Relaxed structures: I-42m Cu2ZnGeSe4(001) on Cm InGa3N4(010) [wurtzite (11-20)]

2 cells of Cu2ZnGeSe4(001) on 1 of InGa3N4(010), with [010] along [001]; the film is strained by +2.1% and −4.1% in the plane and +1.4% along its normal. The learned potential PET-MAD placed the film on the substrate, for up to three pairs of terminations. DFT then relaxed up to 6 Å on each side of the interface, with the rest of the substrate held and the rest of the film rigid, and the same atoms of each slab alone.

The strained slab of I-42m Cu2ZnGeSe4(001) alone (16 Cu, 8 Ge, 32 Se and 8 Zn atoms), relaxed in r2SCAN+rVV10:
64
Lattice="5.6767 0 0 0.0513 10.6655 0 0 0 33.6" pbc="T T F"
Cu 1.757 2.063 6.705
Cu 1.783 7.397 6.705
Se 0.104 0.595 6.844
Se 3.418 3.521 6.844
Se 0.131 5.929 6.844
Se 3.444 8.854 6.844
Zn 1.772 4.722 8.281
Zn 1.798 10.054 8.282
Ge 4.596 2.055 8.353
Ge 4.622 7.388 8.352
Se 3.185 0.744 9.795
Se 0.329 3.369 9.795
Se 3.21 6.077 9.795
Se 0.354 8.702 9.795
Cu 1.755 2.055 11.155
Cu 4.608 4.723 11.172
Cu 1.781 7.388 11.155
Cu 4.634 10.055 11.172
Se 0.36 0.709 12.526
Se 3.149 3.405 12.524
Se 0.385 6.042 12.526
Se 3.175 8.738 12.524
Zn 4.591 2.056 13.985
Ge 1.767 4.722 13.982
Zn 4.617 7.389 13.985
Ge 1.793 10.055 13.982
Se 3.133 0.706 15.433
Se 0.373 3.405 15.434
Se 3.158 6.039 15.433
Se 0.399 8.738 15.434
Cu 1.755 2.058 16.824
Cu 4.603 4.724 16.794
Cu 1.781 7.391 16.824
Cu 4.629 10.057 16.794
Se 0.298 0.739 18.17
Se 3.211 3.376 18.172
Se 0.323 6.072 18.17
Se 3.236 8.709 18.172
Ge 4.593 2.055 19.628
Zn 1.766 4.722 19.631
Ge 4.618 7.388 19.628
Zn 1.792 10.055 19.631
Se 3.198 0.739 21.08
Se 0.307 3.373 21.079
Se 3.224 6.072 21.08
Se 0.333 8.706 21.079
Cu 1.752 2.058 22.44
Cu 1.778 7.391 22.44
Cu 4.606 4.724 22.47
Cu 4.632 10.057 22.47
Se 0.343 0.708 23.811
Se 3.162 3.411 23.811
Se 0.369 6.041 23.811
Se 3.187 8.744 23.811
Zn 4.593 2.062 25.336
Ge 1.767 4.727 25.262
Zn 4.619 7.395 25.336
Ge 1.792 10.06 25.262
Se 2.93 0.858 26.748
Se 0.576 3.267 26.75
Se 2.956 6.191 26.748
Se 0.601 8.6 26.75
Cu 4.606 4.731 26.883
Cu 4.632 10.064 26.883
